Relaxed crystal structures

NaAlPo2 (I4/mcm), relaxed in r2SCAN+rVV10:
{"group": "I4/mcm", "cell": {"a": 8.408, "c": 7.003}, "sites": [["Na", "4a", 0, 0, 0.25], ["Al", "4b", 0, 0.5, 0.25], ["Po", "8h", 0.1777, 0.6777, 0]]}

NaLaPo2 (R-3m), relaxed in r2SCAN+rVV10:
{"group": "R-3m", "cell": {"a": 4.707, "c": 22.718}, "sites": [["Na", "3a", 0, 0, 0], ["La", "3b", 0, 0, 0.5], ["Po", "6c", 0, 0, 0.2494]]}

NaLaPo2 (Fd-3m), relaxed in r2SCAN+rVV10:
{"group": "Fd-3m", "origin": 2, "cell": {"a": 13.255}, "sites": [["Na", "16c", 0, 0, 0], ["La", "16d", 0.5, 0.5, 0.5], ["Po", "32e", 0.2507, 0.2507, 0.2507]]}

NaYPo2 (R-3m), relaxed in r2SCAN+rVV10:
{"group": "R-3m", "cell": {"a": 4.495, "c": 22.877}, "sites": [["Na", "3a", 0, 0, 0], ["Y", "3b", 0, 0, 0.5], ["Po", "6c", 0, 0, 0.246]]}

NaYPo2 (P-3m1), relaxed in r2SCAN+rVV10:
{"group": "P-3m1", "cell": {"a": 4.467, "c": 7.792}, "sites": [["Y", "1a", 0, 0, 0], ["Na", "1b", 0, 0, 0.5], ["Po", "2d", "1/3", "2/3", 0.2365]]}

NaYPo2 (I41/amd), relaxed in r2SCAN+rVV10:
{"group": "I4_1/amd", "origin": 1, "cell": {"a": 6.361, "c": 12.995}, "sites": [["Y", "4a", 0, 0, 0], ["Na", "4b", 0, 0, 0.5], ["Po", "8e", 0, 0, 0.2414]]}
